Relaxed structures: In0.1875Ga0.8125As/GaAs0.8125P0.1875 on GaAs(001)

Each layer is strained to the substrate's lattice, and an alloy is one quasirandom cell.

A superlattice of the two layers (As44Ga44In4P4), relaxed in r2SCAN:
96
Lattice="7.9917 0 0 0 7.9917 0 0 0 34.1496" pbc="T T T"
Ga 3.996 4.043 0.697
Ga 3.996 7.942 0.697
Ga 0 4 0.759
In 0 7.989 0.77
As 2.03 4.006 2.155
As 5.961 4.006 2.155
As 2.123 7.981 2.238
As 5.868 7.981 2.238
Ga 2.066 2.015 3.598
Ga 5.926 2.015 3.598
Ga 2.055 5.976 3.618
Ga 5.937 5.976 3.618
As 0 1.998 4.891
As 0 5.992 4.917
As 3.996 2.01 5.122
As 3.996 5.981 5.127
In 0 0.007 6.537
In 0 3.988 6.54
Ga 3.996 0 6.557
Ga 3.996 3.995 6.553
As 2.088 0.001 8.081
As 5.904 0.001 8.081
As 2.102 3.994 8.06
As 5.89 3.994 8.06
Ga 2.054 2.011 9.48
Ga 5.938 2.011 9.48
Ga 2.053 5.98 9.478
Ga 5.939 5.98 9.478
As 0 2.085 10.806
As 0 5.906 10.806
As 3.996 1.995 10.973
As 3.996 5.996 10.973
In 0 0 12.334
Ga 0 3.995 12.32
Ga 3.996 0.001 12.397
Ga 3.996 3.995 12.385
As 1.982 3.994 13.781
As 6.009 3.994 13.781
As 2.073 0.002 13.877
As 5.919 0.002 13.877
Ga 2.003 2.02 15.244
Ga 5.989 2.02 15.244
Ga 2.008 5.972 15.235
Ga 5.984 5.972 15.235
As 0 5.99 16.637
As 0 2.002 16.659
As 3.996 2.023 16.662
As 3.996 5.969 16.659
Ga 3.996 0 18.046
Ga 0 4.008 18.071
Ga 3.996 3.996 18.092
Ga 0 7.98 18.063
As 1.996 4.006 19.49
As 5.996 4.006 19.49
As 2.004 7.982 19.472
As 5.987 7.982 19.473
Ga 1.994 1.995 20.875
Ga 5.998 1.995 20.875
Ga 2.038 5.997 20.916
Ga 5.953 5.997 20.916
As 0 1.995 22.296
As 3.996 1.997 22.272
As 0 5.996 22.295
P 3.996 5.995 22.274
Ga 3.996 4.041 23.638
Ga 3.996 7.947 23.638
Ga 0 3.998 23.708
Ga 0 7.99 23.709
As 2.023 4.003 25.088
As 5.969 4.003 25.088
As 2.022 7.985 25.083
As 5.97 7.985 25.083
Ga 2.053 1.995 26.494
Ga 5.939 1.995 26.494
Ga 2.046 5.997 26.504
Ga 5.946 5.997 26.504
As 0 1.996 27.866
P 3.996 1.99 27.858
As 0 5.996 27.866
P 3.996 6.002 27.859
Ga 3.996 0.001 29.198
Ga 3.996 3.996 29.158
Ga 0 4.003 29.273
Ga 0 7.985 29.281
As 2.041 4.004 30.62
As 5.95 4.004 30.62
As 2.022 7.985 30.659
As 5.97 7.985 30.659
Ga 2.026 2.016 32.035
Ga 5.966 2.016 32.035
Ga 2.067 5.977 32.071
Ga 5.925 5.977 32.071
As 0 2.088 33.399
As 0 5.904 33.395
As 3.996 1.998 33.481
P 3.996 5.991 33.472
